Relaxed point defects in ZnHfN2 (P63mc)

Each is one defect in a periodic cell, named by the atoms that it adds and removes. Nearby atoms may have rearranged, and its site needn't be the most stable one. Unless it was free, the lattice is the bulk crystal's, which may come from another functional.

One interstitial He atom (HeHf14N28Zn14), relaxed in r2SCAN with the lattice free:
57
Lattice="6.5107 5.6384 0 1.6277 -8.4577 0 0 0 -10.5613" pbc="T T T"
N 1.626 -4.699 -9.542
N 4.882 -4.7 -9.547
N 3.255 -1.878 -9.547
N 6.512 -1.879 -9.547
N 1.628 0.94 -9.541
N 4.884 0.942 -9.542
N 6.512 3.757 -9.542
Hf 1.625 -6.576 -8.206
Hf 3.255 -3.757 -8.201
Hf 6.509 -3.76 -8.201
Hf 1.627 -0.944 -8.206
Hf 4.885 -0.941 -8.201
Hf 3.259 1.881 -8.206
Hf 6.511 1.879 -8.185
N 3.255 -5.626 -7.231
N 1.629 -2.817 -7.22
N 4.883 -2.819 -7.222
N 8.127 -2.825 -7.231
N 3.266 -0.006 -7.231
N 6.512 -0.002 -7.22
N 4.881 2.819 -7.22
He 1.628 0.94 -5.926
Zn 3.258 -5.496 -5.286
Zn 8.013 -2.888 -5.286
Zn 1.608 -2.787 -5.282
Zn 4.883 -2.819 -5.284
Zn 3.377 -0.074 -5.286
Zn 6.548 0.001 -5.282
Zn 4.865 2.786 -5.282
N 6.511 1.879 -4.255
N 1.621 -6.572 -4.25
N 6.491 -3.772 -4.25
N 3.254 -3.735 -4.25
N 4.904 -0.951 -4.25
N 1.625 -0.949 -4.25
N 3.264 1.882 -4.25
Hf 1.628 0.94 -2.953
Hf 1.622 -4.709 -2.903
Hf 4.89 -4.703 -2.894
Hf 3.248 -1.883 -2.894
Hf 6.511 -1.871 -2.894
Hf 4.877 0.95 -2.903
Hf 6.522 3.759 -2.903
N 3.254 -5.644 -1.944
N 1.627 -2.824 -1.929
N 4.883 -2.819 -1.932
N 0.005 0.002 -1.944
N 3.251 0.003 -1.944
N 6.507 0.003 -1.929
N 4.888 2.821 -1.929
Zn 3.256 -5.641 -0.011
Zn 1.624 -2.825 0.001
Zn 4.883 -2.819 -0.002
Zn 0.001 0.002 -0.011
Zn 3.253 0 -0.011
Zn 6.507 0.006 0.001
Zn 4.89 2.82 0.001
